Relaxed point defects in SiN3Ga3C (P3m1)

Each is one defect in a periodic cell, named by the atoms that it adds and removes. Nearby atoms may have rearranged, and its site needn't be the most stable one. Unless it was free, the lattice is the bulk crystal's, which may come from another functional.

One C vacancy (C11Ga36N36Si12, charge -3, atomic moments summing to 0.5 μB), loosely relaxed in r2SCAN+rVV10:
95
Lattice="0 0 10.2995 9.4241 5.441 0 0 10.882 0" pbc="T T T"
N 1.599 2.74 1.849
N 6.279 5.44 1.8
N 0.005 5.45 1.807
N 3.151 5.453 1.806
N 1.573 8.16 1.802
N 4.714 8.166 1.806
N 3.148 10.885 1.801
N 6.286 10.881 1.806
N 4.723 13.606 1.807
N 7.852 13.596 1.803
N 9.423 16.315 1.825
N 7.856 8.163 1.853
Ga 0.015 1.814 2.471
Ga 3.138 1.824 2.485
Ga 1.578 4.532 2.489
Ga 4.715 4.537 2.488
Ga 7.864 4.542 2.474
Ga 0.002 7.257 2.487
Ga 3.146 7.263 2.487
Ga 6.302 7.262 2.48
Ga 1.558 9.986 2.47
Ga 4.714 9.977 2.487
Ga 7.861 9.957 2.48
Ga 6.285 12.691 2.487
N 0.009 1.809 4.409
N 1.571 4.547 4.417
N 4.71 4.53 4.414
N 6.281 7.246 4.411
N 0.004 7.258 4.412
N 3.146 7.256 4.413
N 1.586 9.97 4.403
N 4.72 9.972 4.412
N 7.861 9.982 4.414
N 3.153 12.687 4.414
N 6.283 12.692 4.412
N 7.845 15.409 4.404
Ga 1.568 2.716 5.11
Ga 0.002 5.441 5.113
Ga 3.14 5.44 5.111
Ga 6.287 5.44 5.108
Ga 1.574 8.168 5.109
Ga 4.725 8.157 5.108
Ga 7.869 8.152 5.11
Ga 0.004 10.882 5.1
Ga 3.144 10.88 5.109
Ga 6.294 10.875 5.111
Ga 4.709 13.597 5.111
Ga 7.855 13.606 5.107
N 1.579 2.725 7.004
N 0.001 5.44 7.025
N 3.147 5.443 7.024
N 6.282 5.437 7.019
N 1.577 8.156 7.024
N 4.716 8.159 7.021
N 7.857 8.158 7.006
N 0.001 10.848 6.985
N 3.146 10.881 7.022
N 6.285 10.876 7.024
N 4.715 13.599 7.026
N 7.849 13.589 7.019
Ga 1.567 4.513 7.747
Ga 4.717 4.533 7.739
Ga 0.001 7.249 7.737
Ga 3.147 7.255 7.741
Ga 1.554 9.99 7.748
Ga 4.71 9.972 7.738
Ga 6.28 12.686 7.742
Ga 7.867 15.42 7.742
Ga 3.115 1.821 7.751
Ga 6.313 7.259 7.754
Ga 7.863 9.942 7.758
Ga 0.005 1.78 7.964
C 3.129 1.826 9.767
C 4.699 4.531 9.764
C 1.587 4.587 9.762
C 3.148 7.276 9.764
C 6.286 7.251 9.765
C 1.548 10 9.763
C 4.71 9.977 9.764
C 7.872 9.956 9.769
C 6.273 12.677 9.765
C 9.421 12.706 9.762
C 7.813 15.376 9.755
Si 9.302 5.687 10.228
Si 1.376 2.699 10.258
Si 4.688 2.713 10.288
Si 0.001 5.437 10.281
Si 6.282 5.444 10.274
Si 3.135 5.454 10.286
Si 8.133 7.951 10.279
Si 1.561 8.196 10.284
Si 4.741 8.162 10.283
Si 3.117 10.899 10.277
Si 6.303 10.853 10.285
Si 7.844 13.603 10.282

One C vacancy (C11Ga36N36Si12, charge +1, atomic moments summing to 0.5 μB), loosely relaxed in r2SCAN+rVV10:
95
Lattice="0 0 10.2995 9.4241 5.441 0 0 10.882 0" pbc="T T T"
Si 6.256 5.423 0.004
Si 7.739 8.135 0.03
Si 1.55 8.163 0.001
Si 4.686 8.166 0.001
Si 6.273 10.862 0.001
Si 7.845 13.573 0.003
Si 9.344 16.235 0.036
N 1.543 2.704 1.719
N 3.137 5.439 1.799
N 6.276 5.435 1.811
N 9.41 5.438 1.812
N 7.847 8.147 1.805
N 1.562 8.167 1.806
N 4.709 8.157 1.807
N 3.135 10.879 1.803
N 6.285 10.869 1.805
N 9.419 10.877 1.803
N 4.71 13.597 1.801
N 7.848 13.599 1.811
Ga 3.131 1.812 2.477
Ga 1.564 4.525 2.476
Ga 4.703 4.528 2.5
Ga 7.835 4.524 2.523
Ga 6.266 7.241 2.519
Ga 3.133 7.254 2.499
Ga 9.422 7.252 2.495
Ga 1.571 9.974 2.511
Ga 4.708 9.971 2.501
Ga 7.855 9.972 2.509
Ga 6.278 12.685 2.502
Ga 9.421 12.692 2.503
N 0.012 1.82 4.41
N 3.144 1.818 4.398
N 1.576 4.531 4.397
N 4.717 4.536 4.412
N 7.866 4.542 4.439
N 0.004 7.253 4.416
N 3.143 7.261 4.413
N 6.295 7.259 4.435
N 1.562 9.983 4.43
N 4.714 9.979 4.414
N 7.858 9.963 4.428
N 6.29 12.693 4.416
Ga 0.006 0.022 5.138
Ga 1.583 2.726 5.097
Ga 0.007 5.441 5.1
Ga 3.147 5.445 5.093
Ga 6.282 5.44 5.112
Ga 1.572 8.163 5.108
Ga 4.714 8.167 5.103
Ga 7.872 8.153 5.134
Ga 3.146 10.886 5.1
Ga 6.286 10.88 5.107
Ga 4.72 13.604 5.097
Ga 7.86 13.6 5.109
N 1.619 2.747 7.019
N 0.008 5.444 7.019
N 6.29 5.443 7.027
N 3.161 5.458 7.011
N 1.576 8.172 7.027
N 4.727 8.167 7.02
N 3.152 10.883 7.019
N 6.295 10.88 7.027
N 4.737 13.607 7.014
N 7.869 13.611 7.026
N 0.009 0.038 7.085
N 7.891 8.148 7.08
Ga 4.718 4.535 7.722
Ga 7.849 4.536 7.73
Ga 1.592 4.568 7.708
Ga 6.281 7.249 7.725
Ga 0.008 7.258 7.727
Ga 3.151 7.267 7.722
Ga 1.584 9.981 7.729
Ga 4.721 9.975 7.726
Ga 7.863 9.982 7.728
Ga 3.181 12.693 7.708
Ga 6.299 12.697 7.724
Ga 0.078 1.86 7.78
C 1.585 4.582 9.735
C 3.187 12.684 9.735
C 4.702 4.527 9.757
C 6.235 7.228 9.753
C 3.13 7.275 9.757
C 7.87 9.934 9.758
C 1.545 10.008 9.759
C 4.703 9.967 9.76
C 6.293 12.67 9.759
C 9.415 12.689 9.761
C 7.808 15.381 9.758
Si 1.669 2.78 10.205
Si 0.003 5.436 10.298
Si 3.149 5.459 10.294
Si 3.139 10.885 10.297
Si 4.73 13.597 10.296

One C vacancy (C11Ga36N36Si12, charge -1, atomic moments summing to 0.5 μB), loosely relaxed in r2SCAN+rVV10:
95
Lattice="0 0 10.2995 9.4241 5.441 0 0 10.882 0" pbc="T T T"
Si 4.705 8.166 0.002
Si 7.89 8.028 0.1
N 1.524 2.701 1.699
N 4.703 2.721 1.796
N 3.132 5.444 1.798
N 6.265 5.44 1.814
N 9.399 5.444 1.803
N 1.555 8.164 1.803
N 4.699 8.159 1.818
N 3.129 10.877 1.793
N 6.275 10.876 1.812
N 9.409 10.882 1.804
N 7.84 13.597 1.808
N 7.808 8.168 1.901
Ga 3.104 1.821 2.438
Ga 1.556 4.509 2.444
Ga 4.698 4.53 2.493
Ga 7.841 4.535 2.499
Ga 6.257 7.247 2.543
Ga 3.123 7.258 2.494
Ga 9.406 7.255 2.487
Ga 1.546 9.984 2.48
Ga 4.698 9.977 2.497
Ga 7.842 9.977 2.527
Ga 6.268 12.69 2.494
Ga 9.415 12.693 2.495
N 0.023 1.815 4.409
N 1.578 4.538 4.374
N 4.718 4.531 4.411
N 7.861 4.538 4.422
N 0.007 7.254 4.414
N 3.15 7.262 4.415
N 1.573 9.977 4.409
N 4.719 9.974 4.418
N 3.155 12.693 4.369
N 6.292 12.688 4.414
N 6.3 7.255 4.464
N 7.864 9.962 4.452
Ga 0.012 0.014 5.124
Ga 1.596 2.726 5.077
Ga 0.014 5.438 5.104
Ga 3.145 5.442 5.091
Ga 6.286 5.435 5.121
Ga 1.576 8.167 5.106
Ga 4.723 8.163 5.121
Ga 3.144 10.886 5.092
Ga 6.292 10.876 5.12
Ga 4.717 13.596 5.094
Ga 7.861 13.603 5.105
Ga 7.899 8.142 5.169
N 0.019 0.016 7.039
N 1.663 2.762 6.964
N 0.013 5.444 7.02
N 6.296 5.441 7.031
N 3.172 5.461 7.006
N 1.589 8.165 7.025
N 4.749 8.161 7.036
N 3.161 10.878 7.012
N 6.31 10.866 7.036
N 4.756 13.601 7.01
N 7.874 13.604 7.019
N 7.949 8.12 7.112
Ga 4.726 4.533 7.726
Ga 1.598 4.555 7.705
Ga 0.014 7.255 7.73
Ga 3.163 7.265 7.733
Ga 1.575 9.986 7.739
Ga 4.727 9.973 7.737
Ga 3.18 12.698 7.709
Ga 6.312 12.686 7.733
Ga 7.869 15.423 7.733
Ga 6.326 7.25 7.759
Ga 7.885 9.95 7.762
Ga 0.186 1.826 7.915
C 1.586 4.615 9.729
C 3.158 12.699 9.733
C 4.686 4.53 9.756
C 6.253 7.239 9.78
C 3.133 7.286 9.762
C 7.865 9.918 9.783
C 1.517 10.016 9.764
C 4.696 9.971 9.766
C 6.276 12.662 9.762
C 9.404 12.697 9.76
C 7.775 15.36 9.755
Si 1.512 2.766 10.105
Si 6.248 5.429 10.295
Si 3.135 5.468 10.285
Si 9.252 5.523 10.262
Si 1.54 8.188 10.292
Si 6.281 10.848 10.298
Si 3.112 10.894 10.278
Si 9.413 10.877 10.288
Si 4.703 13.594 10.285
Si 7.83 13.583 10.294

One Ga vacancy (C12Ga35N36Si12, charge -3), loosely relaxed in r2SCAN+rVV10:
95
Lattice="0 0 10.2995 9.4241 5.441 0 0 10.882 0" pbc="T T T"
Si 1.563 2.714 0.049
Si -0.001 5.44 0.003
Si 3.129 5.437 0.009
Si 6.284 5.442 -0.001
Si 1.574 8.174 0.009
Si 4.72 8.153 0.01
Si 7.86 8.156 0.049
Si 3.141 10.884 -0.001
Si 6.295 10.879 0.009
Si 4.705 13.595 0.009
Si 7.851 13.615 0.009
Si 0.001 0.011 0.053
N 1.676 2.782 1.759
N 6.271 5.435 1.805
N -0.001 5.455 1.808
N 3.137 5.454 1.812
N 1.583 8.157 1.812
N 4.703 8.154 1.813
N 7.748 8.223 1.758
N 0.001 10.759 1.762
N 3.154 10.875 1.805
N 6.286 10.896 1.812
N 4.721 13.595 1.813
N 7.842 13.6 1.812
Ga 3.075 1.822 2.491
Ga 1.545 4.473 2.493
Ga 4.703 4.531 2.487
Ga 7.893 4.587 2.492
Ga 0 7.265 2.489
Ga 3.142 7.255 2.499
Ga 6.349 7.263 2.491
Ga 7.877 9.914 2.493
Ga 1.532 10.027 2.492
Ga 4.721 9.971 2.488
Ga 6.282 12.697 2.498
N 1.574 4.542 4.422
N 4.709 4.534 4.414
N -0.001 7.256 4.416
N 3.141 7.256 4.423
N 6.274 7.254 4.42
N 1.574 9.968 4.421
N 4.713 9.975 4.415
N 7.848 9.984 4.422
N 3.148 12.695 4.42
N 6.282 12.697 4.423
N 7.848 15.409 4.422
N 9.423 7.254 4.489
Ga 0 0.055 5.077
Ga 1.522 2.693 5.077
Ga 4.703 2.719 5.098
Ga -0.001 5.433 5.097
Ga 3.135 5.436 5.1
Ga 6.289 5.446 5.095
Ga 7.901 8.134 5.076
Ga 1.568 8.17 5.101
Ga 4.72 8.16 5.098
Ga 3.134 10.886 5.095
Ga 6.288 10.877 5.101
Ga 7.855 13.611 5.101
N 1.585 2.729 7.031
N 4.716 2.722 7.02
N 0 5.447 7.019
N 3.145 5.444 7.023
N 6.277 5.438 7.017
N 1.572 8.157 7.024
N 4.708 8.164 7.021
N 7.838 8.171 7.031
N 0 10.866 7.033
N 3.147 10.88 7.018
N 6.279 10.886 7.023
N 7.853 13.598 7.023
Ga 3.137 1.816 7.734
Ga 1.568 4.529 7.735
Ga 4.711 4.532 7.735
Ga 7.856 4.538 7.735
Ga -0.001 7.254 7.737
Ga 3.142 7.255 7.734
Ga 6.286 7.257 7.734
Ga 9.423 7.255 7.736
Ga 1.567 9.979 7.735
Ga 4.712 9.974 7.736
Ga 7.855 9.971 7.735
Ga 6.281 12.697 7.735
C 1.563 4.545 9.75
C 7.842 4.534 9.75
C 6.273 7.245 9.748
C 1.582 9.975 9.749
C 7.858 9.986 9.749
C 3.149 12.687 9.748
C 4.704 4.53 9.765
C 0 7.263 9.766
C 3.14 7.254 9.761
C 9.423 7.255 9.753
C 4.719 9.971 9.765
C 6.282 12.696 9.761

One Ga vacancy (C12Ga35N36Si12, charge -2, atomic moments summing to 0.7 μB), relaxed in r2SCAN+rVV10:
95
Lattice="0 0 10.2995 9.4241 5.441 0 0 10.882 0" pbc="T T T"
Si 3.13 5.439 0.005
Si 1.574 8.175 0.005
Si 4.72 8.151 0.007
Si 6.297 10.88 0.004
Si 4.705 13.594 0.002
Si 7.848 13.615 0.004
Si 1.562 2.716 0.058
Si 9.423 5.456 0.056
Si 7.865 8.155 0.057
N 1.67 2.778 1.776
N 6.27 5.435 1.802
N -0.001 5.456 1.805
N 3.139 5.456 1.808
N 1.584 8.156 1.809
N 4.701 8.153 1.811
N 7.76 8.217 1.777
N 0.001 10.775 1.776
N 3.154 10.874 1.804
N 6.283 10.897 1.807
N 4.724 13.594 1.805
N 7.842 13.598 1.808
Ga 3.089 1.82 2.477
Ga 1.55 4.485 2.479
Ga 4.701 4.528 2.478
Ga 7.888 4.58 2.476
Ga 0 7.268 2.483
Ga 3.14 7.255 2.492
Ga 6.338 7.262 2.478
Ga 7.872 9.925 2.478
Ga 1.536 10.019 2.478
Ga 4.723 9.97 2.482
Ga 6.283 12.696 2.488
N 1.572 4.549 4.414
N 4.708 4.534 4.408
N 3.14 7.255 4.417
N 6.266 7.25 4.412
N 1.582 9.965 4.412
N 4.714 9.973 4.412
N 7.849 9.99 4.412
N 3.155 12.689 4.412
N 6.282 12.696 4.414
N 9.423 12.698 4.412
N 7.841 15.406 4.411
N 9.422 7.255 4.647
Ga 1.605 2.739 5.086
Ga 4.714 2.721 5.095
Ga 3.141 5.443 5.1
Ga 6.281 5.441 5.098
Ga 1.571 8.16 5.101
Ga 4.709 8.161 5.102
Ga 7.818 8.181 5.086
Ga -0.001 10.843 5.084
Ga 3.141 10.881 5.1
Ga 6.282 10.885 5.101
Ga 9.423 10.882 5.099
Ga 7.851 13.601 5.099
N 1.577 2.724 7.02
N 4.713 2.721 7.015
N -0.001 5.447 7.018
N 3.141 5.442 7.02
N 6.278 5.438 7.017
N 1.571 8.161 7.021
N 4.71 8.161 7.022
N 7.846 8.165 7.02
N 0 10.876 7.018
N 3.147 10.879 7.019
N 6.282 10.884 7.021
N 7.852 13.602 7.019
Ga 1.565 4.536 7.74
Ga 4.709 4.531 7.736
Ga 7.852 4.538 7.738
Ga 3.14 7.255 7.738
Ga 6.282 7.252 7.74
Ga 9.422 7.254 7.749
Ga 1.571 9.979 7.74
Ga 4.714 9.973 7.74
Ga 7.856 9.976 7.739
Ga 3.142 12.693 7.738
Ga 6.28 12.697 7.735
Ga 9.422 12.698 7.739
C 0.002 1.816 9.756
C 1.561 4.541 9.754
C 4.699 4.528 9.761
C 7.844 4.538 9.752
C 6.281 7.246 9.754
C 3.14 7.255 9.761
C 1.578 9.981 9.753
C 4.724 9.967 9.765
C 7.862 9.98 9.753
C 3.141 12.685 9.752
C 6.281 12.695 9.757
C 9.423 12.71 9.763
Si -0.001 5.449 10.297
Si 6.277 5.438 10.295
Si 3.147 10.879 10.297

One Si vacancy (C12Ga36N36Si11, charge -4), loosely relaxed in r2SCAN+rVV10:
95
Lattice="0 0 10.2995 9.4241 5.441 0 0 10.882 0" pbc="T T T"
Si 3.142 5.44 0.003
Si 6.283 10.882 0.003
N 1.579 2.738 1.803
N 4.709 2.719 1.812
N 0.001 5.446 1.812
N 3.141 5.44 1.824
N 6.263 5.44 1.804
N 1.583 8.144 1.802
N 4.716 8.16 1.812
N 7.845 8.181 1.804
N 3.162 10.88 1.803
N 6.283 10.883 1.824
N 7.842 13.587 1.804
N 0.002 0.001 2.016
Ga -0.001 1.772 2.431
Ga 7.891 4.557 2.429
Ga 1.535 9.995 2.43
Ga 3.124 1.804 2.477
Ga 1.567 4.529 2.49
Ga 4.717 4.534 2.491
Ga 6.3 7.245 2.478
Ga 0.001 7.275 2.477
Ga 3.139 7.259 2.49
Ga 4.706 9.975 2.49
Ga 7.856 9.972 2.491
Ga 6.286 12.701 2.491
N 3.142 1.815 4.408
N 1.571 4.543 4.417
N 4.704 4.531 4.418
N 7.824 4.518 4.417
N 3.148 7.249 4.417
N -0.001 7.253 4.407
N 6.281 7.256 4.409
N 9.423 7.289 4.418
N 1.599 9.958 4.416
N 4.719 9.972 4.417
N 7.852 9.985 4.418
N 6.275 12.691 4.418
Ga 0 0.001 5.062
Ga 1.563 2.718 5.111
Ga 4.708 2.719 5.112
Ga 0 5.446 5.112
Ga 3.141 5.441 5.117
Ga 6.289 5.436 5.112
Ga 1.572 8.169 5.11
Ga 4.716 8.159 5.112
Ga 7.86 8.16 5.111
Ga 3.135 10.877 5.11
Ga 6.282 10.882 5.118
Ga 7.852 13.611 5.111
N 1.585 2.722 7.017
N 4.722 2.726 7.028
N 0.001 5.429 7.028
N 3.141 5.44 7.029
N 9.422 5.442 6.998
N 6.273 5.453 7.017
N 1.566 8.147 7.015
N 4.701 8.168 7.028
N 7.837 8.166 7.017
N 3.151 10.894 7.016
N 6.282 10.882 7.03
N 7.86 13.589 7.017
Ga 3.141 1.814 7.748
Ga 0.001 7.254 7.747
Ga 6.281 7.256 7.747
Ga 1.57 4.518 7.761
Ga 4.724 4.541 7.76
Ga 7.869 4.544 7.805
Ga 9.421 7.234 7.804
Ga 3.128 7.262 7.76
Ga 1.551 9.985 7.802
Ga 4.697 9.983 7.761
Ga 7.853 9.962 7.761
Ga 6.295 12.704 7.76
C 7.668 4.428 9.707
C 9.421 7.47 9.704
C 1.755 9.867 9.702
C 3.14 1.812 9.765
C 4.669 4.531 9.78
C 1.587 4.57 9.78
C 3.167 7.217 9.78
C 0.003 7.255 9.764
C 6.282 7.256 9.764
C 4.753 9.971 9.78
C 7.834 10.017 9.781
C 6.26 12.661 9.78
Si 1.526 2.717 10.268
Si 4.707 2.717 10.286
Si 6.306 5.405 10.269
Si 0.001 5.451 10.286
Si 1.592 8.2 10.267
Si 4.72 8.157 10.286
Si 7.894 8.161 10.269
Si 3.117 10.845 10.268
Si 7.835 13.642 10.269

One Si vacancy (C12Ga36N36Si11, charge -3, atomic moments summing to 0.5 μB), loosely relaxed in r2SCAN+rVV10:
95
Lattice="0 0 10.2995 9.4241 5.441 0 0 10.882 0" pbc="T T T"
Si 3.132 5.447 0.003
Si 6.276 10.874 0.003
N 1.582 2.738 1.806
N 4.711 2.721 1.812
N 3.137 5.445 1.819
N 6.266 5.438 1.803
N 1.574 8.153 1.81
N 4.713 8.159 1.812
N 7.848 8.169 1.807
N 3.16 10.884 1.81
N 6.282 10.877 1.82
N 9.421 10.884 1.812
N 7.841 13.588 1.803
N 0.017 10.887 1.965
Ga 7.901 4.561 2.423
Ga 0.006 1.768 2.454
Ga 3.131 1.81 2.487
Ga 1.566 4.533 2.496
Ga 4.718 4.538 2.492
Ga 6.294 7.24 2.482
Ga 3.136 7.261 2.495
Ga 1.536 10.001 2.463
Ga 4.708 9.972 2.497
Ga 7.854 9.966 2.493
Ga 6.286 12.7 2.492
Ga 9.415 12.712 2.484
N 0.001 1.843 4.424
N 3.145 1.816 4.413
N 1.569 4.542 4.419
N 4.705 4.532 4.417
N 7.831 4.522 4.409
N 0 7.253 4.411
N 3.146 7.251 4.418
N 6.28 7.256 4.409
N 1.597 9.961 4.431
N 4.718 9.972 4.42
N 7.852 9.982 4.417
N 6.276 12.692 4.417
Ga 1.566 2.72 5.109
Ga 4.712 2.721 5.113
Ga 3.142 5.44 5.115
Ga 6.29 5.435 5.106
Ga 9.42 5.44 5.068
Ga 1.571 8.165 5.111
Ga 4.716 8.158 5.11
Ga 7.858 8.16 5.108
Ga 3.139 10.88 5.112
Ga 6.283 10.884 5.115
Ga 9.422 10.887 5.111
Ga 7.851 13.613 5.107
N 1.584 2.724 7.017
N 4.721 2.726 7.031
N 0 5.433 7.029
N 3.141 5.441 7.028
N 9.419 5.44 7.005
N 6.276 5.452 7.013
N 1.568 8.151 7.02
N 4.706 8.166 7.028
N 7.843 8.164 7.016
N 3.152 10.893 7.021
N 6.284 10.882 7.028
N 7.859 13.591 7.014
Ga 3.143 1.817 7.743
Ga 3.132 7.259 7.748
Ga 6.284 7.251 7.743
Ga 4.706 9.98 7.749
Ga 9.42 12.698 7.743
Ga 0.001 1.795 7.769
Ga 1.57 4.525 7.752
Ga 4.726 4.542 7.756
Ga 7.859 4.538 7.804
Ga 1.553 9.988 7.761
Ga 7.853 9.963 7.75
Ga 6.295 12.704 7.756
C 0.015 2.026 9.691
C 1.771 9.874 9.689
C 7.679 15.313 9.711
C 3.147 1.822 9.768
C 4.666 4.542 9.777
C 1.577 4.565 9.775
C 3.147 7.242 9.772
C 6.279 7.248 9.764
C 4.734 9.965 9.773
C 7.837 9.988 9.774
C 6.26 12.654 9.778
C 9.414 12.693 9.766
Si 1.556 2.727 10.286
Si 4.714 2.725 10.291
Si 6.305 5.398 10.273
Si 7.874 8.145 10.287
Si 1.563 8.176 10.293
Si 4.718 8.154 10.292
Si 3.142 10.878 10.292
Si 9.417 10.885 10.292
Si 7.824 13.64 10.274

One interstitial N atom (C12Ga36N37Si12, charge +1), loosely relaxed in r2SCAN+rVV10:
97
Lattice="0 0 10.2995 9.4241 5.441 0 0 10.882 0" pbc="T T T"
Si 4.744 8.161 0.002
Si 3.414 10.908 0.016
Si 1.622 7.989 0.109
N 9.418 5.439 1.711
N 1.574 2.717 1.789
N 4.719 2.727 1.799
N 0.009 5.445 1.806
N 3.146 5.438 1.805
N 6.268 5.454 1.796
N 4.714 8.168 1.807
N 7.838 8.184 1.8
N 3.177 10.883 1.8
N 6.304 10.901 1.804
N 7.861 13.611 1.8
N 1.581 8.119 1.877
Ga 3.145 1.831 2.49
Ga 1.573 4.534 2.498
Ga 4.711 4.534 2.504
Ga 7.841 4.54 2.47
Ga 3.175 7.235 2.535
Ga 6.284 7.262 2.501
Ga 9.418 7.268 2.456
Ga 1.572 9.979 2.46
Ga 4.751 9.971 2.507
Ga 7.863 9.989 2.509
Ga 6.286 12.71 2.501
Ga 9.404 12.684 2.526
N 3.142 1.836 4.403
N 1.568 4.547 4.415
N 4.704 4.547 4.415
N 7.834 4.544 4.382
N 3.152 7.265 4.44
N 6.279 7.271 4.413
N 9.416 7.285 4.372
N 1.562 10.003 4.392
N 4.726 9.986 4.414
N 7.859 9.998 4.419
N 6.28 12.715 4.415
N 9.415 12.709 4.433
Ga 9.384 5.479 5.028
Ga 1.565 2.732 5.096
Ga 4.712 2.739 5.107
Ga 3.137 5.446 5.113
Ga 0.004 5.455 5.117
Ga 6.271 5.459 5.095
Ga 1.57 8.17 5.08
Ga 4.719 8.178 5.118
Ga 7.847 8.184 5.095
Ga 3.163 10.908 5.062
Ga 6.293 10.905 5.105
Ga 7.847 13.621 5.106
N 9.333 5.507 6.943
N 1.566 2.729 7.021
N 4.708 2.741 7.024
N 0.009 5.475 7.033
N 3.126 5.466 7.027
N 6.254 5.468 7.009
N 1.57 8.213 7.023
N 4.705 8.183 7.034
N 7.834 8.203 7.01
N 3.167 10.907 6.997
N 6.289 10.913 7.017
N 7.854 13.626 7.026
Ga 1.518 10.08 7.429
Ga 3.141 1.831 7.728
Ga 1.567 4.549 7.731
Ga 4.694 4.555 7.722
Ga 7.806 4.554 7.705
Ga 0.004 7.29 7.733
Ga 3.137 7.277 7.73
Ga 6.279 7.275 7.725
Ga 9.395 7.304 7.715
Ga 4.739 9.991 7.72
Ga 7.857 10.011 7.724
Ga 6.28 12.718 7.729
N 1.124 10.525 9.338
C 7.74 4.542 9.738
C 9.342 7.357 9.745
C 1.58 4.527 9.76
C 4.691 4.529 9.751
C 3.183 7.217 9.768
C 0.019 7.275 9.771
C 6.281 7.262 9.756
C 4.871 9.967 9.751
C 7.885 10.023 9.752
C 3.167 12.679 9.757
C 6.298 12.714 9.759
C 2 9.759 9.932
Si 9.153 5.583 10.229
Si 1.564 2.706 10.285
Si 4.729 2.734 10.291
Si 0.021 5.439 10.297
Si 3.149 5.407 10.295
Si 6.219 5.453 10.29
Si 7.813 8.235 10.294
Si 6.362 10.914 10.294
Si 7.854 13.62 10.297

One interstitial N atom (C12Ga36N37Si12, charge +3), loosely relaxed in r2SCAN+rVV10:
97
Lattice="0 0 10.2995 9.4241 5.441 0 0 10.882 0" pbc="T T T"
Si 6.296 5.409 0.03
Si 3.148 5.456 0.036
Si 1.576 8.09 0.016
Si 4.719 8.109 0.025
Si 0.065 10.715 0.02
Si 6.253 10.895 0.024
Si 9.36 11.009 0.034
Si 4.725 13.602 0.003
Si 7.831 13.617 0.013
Si 7.601 8.327 0.115
Si 1.159 3.177 0.26
N 4.665 2.704 1.795
N 3.131 5.442 1.832
N 6.272 5.428 1.824
N 1.562 8.136 1.819
N 4.716 8.145 1.824
N 7.832 8.167 1.827
N 0.004 10.88 1.801
N 3.136 10.863 1.776
N 6.272 10.879 1.819
N 9.394 10.907 1.834
N 7.824 13.608 1.814
N 1.489 2.82 1.912
Ga 3.105 1.803 2.487
Ga 4.693 4.524 2.518
Ga 7.84 4.526 2.521
Ga 3.14 7.256 2.533
Ga 1.571 9.947 2.508
Ga 4.715 9.963 2.521
Ga 6.259 12.693 2.511
Ga 9.394 12.725 2.538
Ga 1.556 4.648 2.619
Ga 6.25 7.22 2.557
Ga 9.385 7.226 2.558
Ga 7.841 10.009 2.563
N 4.7 4.526 4.43
N 3.138 7.244 4.44
N 1.562 9.955 4.417
N 4.711 9.956 4.427
N 3.122 12.68 4.408
N 6.27 12.685 4.422
N 9.405 12.693 4.441
N 7.845 15.409 4.43
N 1.555 4.563 4.493
N 6.283 7.242 4.456
N 9.407 7.237 4.456
N 7.847 9.962 4.46
Ga 1.562 2.733 5.078
Ga 3.149 5.444 5.149
Ga 6.275 5.422 5.126
Ga 1.563 8.138 5.116
Ga 4.703 8.146 5.125
Ga 7.841 8.154 5.142
Ga 3.135 10.848 5.079
Ga 6.268 10.877 5.12
Ga 4.71 13.597 5.086
Ga 7.837 13.597 5.118
Ga 9.42 16.287 5.11
Ga 9.398 10.898 5.155
N 1.596 2.727 7.016
N 6.286 5.419 7.046
N 1.574 8.12 7.031
N 4.724 8.131 7.042
N 0.012 10.839 7.04
N 3.144 10.821 7.016
N 6.279 10.863 7.039
N 4.732 13.596 7.028
N 7.847 13.589 7.035
N 3.143 5.422 7.062
N 7.874 8.142 7.087
N 9.408 10.875 7.063
Ga 3.171 12.649 7.491
Ga 0.039 1.777 7.593
Ga 1.56 4.548 7.728
Ga 4.71 4.528 7.742
Ga 3.147 7.236 7.741
Ga 6.283 7.223 7.727
Ga 1.574 9.911 7.724
Ga 4.732 9.932 7.728
Ga 7.848 9.975 7.735
Ga 6.295 12.673 7.731
Ga 9.414 12.693 7.738
Ga 7.847 15.389 7.734
C 0.569 1.568 9.681
N 1.931 1.914 9.734
C 3.219 12.412 9.703
C 4.689 4.515 9.774
C 7.862 4.539 9.767
C 1.496 4.723 9.766
C 3.165 7.227 9.776
C 6.312 7.211 9.767
C 1.607 9.849 9.754
C 4.777 9.876 9.763
C 7.847 10.012 9.776
C 6.261 12.691 9.765
C 9.383 12.742 9.769
Si 3.198 10.631 10.292
